Relaxed crystal structures

Ta5H3 (P1), relaxed in r2SCAN:
{"group": "P1", "cell": {"a": 3.447, "b": 5.587, "c": 5.59, "alpha": 84.39, "beta": 72.23, "gamma": 72.49}, "sites": [["Ta", "1a", 0, 0, 0], ["Ta", "1a", 0.1701, 0.4205, 0.2037], ["Ta", "1a", 0.3841, 0.8096, 0.4071], ["Ta", "1a", 0.592, 0.2009, 0.609], ["Ta", "1a", 0.7762, 0.6217, 0.8117], ["H", "1a", 0.2294, 0.5053, 0.5124], ["H", "1a", 0.5355, 0.1151, 0.2996], ["H", "1a", 0.6399, 0.3089, 0.9084]]}

Dy5Zn3 (P4/mmm), relaxed in r2SCAN:
{"group": "P4/mmm", "cell": {"a": 3.54, "c": 15.798}, "sites": [["Dy", "1a", 0, 0, 0], ["Dy", "2g", 0, 0, 0.2225], ["Dy", "2h", 0.5, 0.5, 0.3891], ["Zn", "1b", 0, 0, 0.5], ["Zn", "2h", 0.5, 0.5, 0.1112]]}

Dy5Zn3 (I4/mcm), relaxed in r2SCAN:
{"group": "I4/mcm", "cell": {"a": 7.266, "c": 15.241}, "sites": [["Dy", "4c", 0, 0, 0], ["Dy", "16l", 0.1711, 0.6711, 0.1508], ["Zn", "4a", 0, 0, 0.25], ["Zn", "8h", 0.3801, 0.8801, 0]]}

La2Ag3 (Cmcm), relaxed in r2SCAN:
{"group": "Cmcm", "cell": {"a": 3.842, "b": 29.02, "c": 4.738}, "sites": [["La", "4c", 0, 0.0717, 0.25], ["La", "4c", 0, 0.7937, 0.25], ["Ag", "4c", 0, 0.3821, 0.25], ["Ag", "4c", 0, 0.4764, 0.25], ["Ag", "4c", 0, 0.6715, 0.25]]}

Ti7In3 (C2/m), relaxed in r2SCAN:
{"group": "C2/m", "cell": {"a": 15.032, "b": 4.185, "c": 5.966, "beta": 99.29}, "sites": [["Ti", "2a", 0, 0, 0], ["Ti", "4i", 0.2023, 0, 0.587], ["Ti", "4i", 0.3994, 0, 0.214], ["Ti", "4i", 0.4105, 0, 0.7195], ["In", "2c", 0, 0, 0.5], ["In", "4i", 0.197, 0, 0.1023]]}

Ti7S12 (P-1), relaxed in r2SCAN:
{"group": "P-1", "cell": {"a": 6.853, "b": 9.041, "c": 11.763, "alpha": 80.47, "beta": 89.82, "gamma": 79.03}, "sites": [["Ti", "1a", 0, 0, 0], ["Ti", "1d", 0.5, 0, 0], ["Ti", "2i", 0.0776, 0.666, 0.4999], ["Ti", "2i", 0.17, 0.3221, 0.9987], ["Ti", "2i", 0.2517, 0.0013, 0.5023], ["Ti", "2i", 0.3198, 0.7244, 0.7339], ["Ti", "2i", 0.3333, 0.6689, 0.0058], ["Ti", "2i", 0.4193, 0.3377, 0.4979], ["S", "2i", 0.0302, 0.8634, 0.6269], ["S", "2i", 0.0605, 0.7518, 0.1228], ["S", "2i", 0.109, 0.5835, 0.8789], ["S", "2i", 0.1316, 0.4733, 0.3777], ["S", "2i", 0.2001, 0.1965, 0.62], ["S", "2i", 0.2292, 0.0821, 0.1214], ["S", "2i", 0.2722, 0.9142, 0.8745], ["S", "2i", 0.2984, 0.8024, 0.3841], ["S", "2i", 0.3674, 0.5211, 0.6288], ["S", "2i", 0.3999, 0.4134, 0.1254], ["S", "2i", 0.437, 0.2486, 0.8768], ["S", "2i", 0.4617, 0.1372, 0.3732]]}
